Relaxed surfaces of GeSb2Te4 (R-3m)

Miller indices refer to the conventional cell with roughly a = 4.3 Å, c = 41.5 Å. A slab's termination, or an adsorbate's site, needn't be the most stable one. Unless it was free, the lattice is the bulk crystal's, which may come from another functional.

A (0001) slab (GeSb2Te4), relaxed in r2SCAN+D4:
7
Lattice="4.2631 0 0 -2.1315 3.6919 0 0 0 25.0551" pbc="T T F"
Te 0 0 7.147
Sb 0 2.461 8.834
Te 2.132 1.231 10.849
Ge 0 0 12.528
Te 0 2.461 14.206
Sb 2.132 1.231 16.221
Te 0 0 17.908
